Relaxed structures: bilayer NbNiTe5

The layers stand free in vacuum.

One layer alone (2 Nb, 2 Ni and 10 Te atoms), relaxed in r2SCAN+rVV10:
14
Lattice="3.6894 0 0 0 15.0299 0 0 0 25.92" pbc="T T F"
Te 1.845 3.757 14.099
Te 0 1.137 14.95
Te 0 6.378 14.95
Te 1.845 9.672 14.92
Te 1.845 12.873 14.92
Ni 1.845 0 16.331
Nb 0 3.757 16.264
Ni 1.845 7.515 16.331
Nb 0 11.272 16.397
Te 1.845 2.157 17.742
Te 1.845 5.358 17.742
Te 0 8.653 17.711
Te 0 13.892 17.711
Te 1.845 11.272 18.561
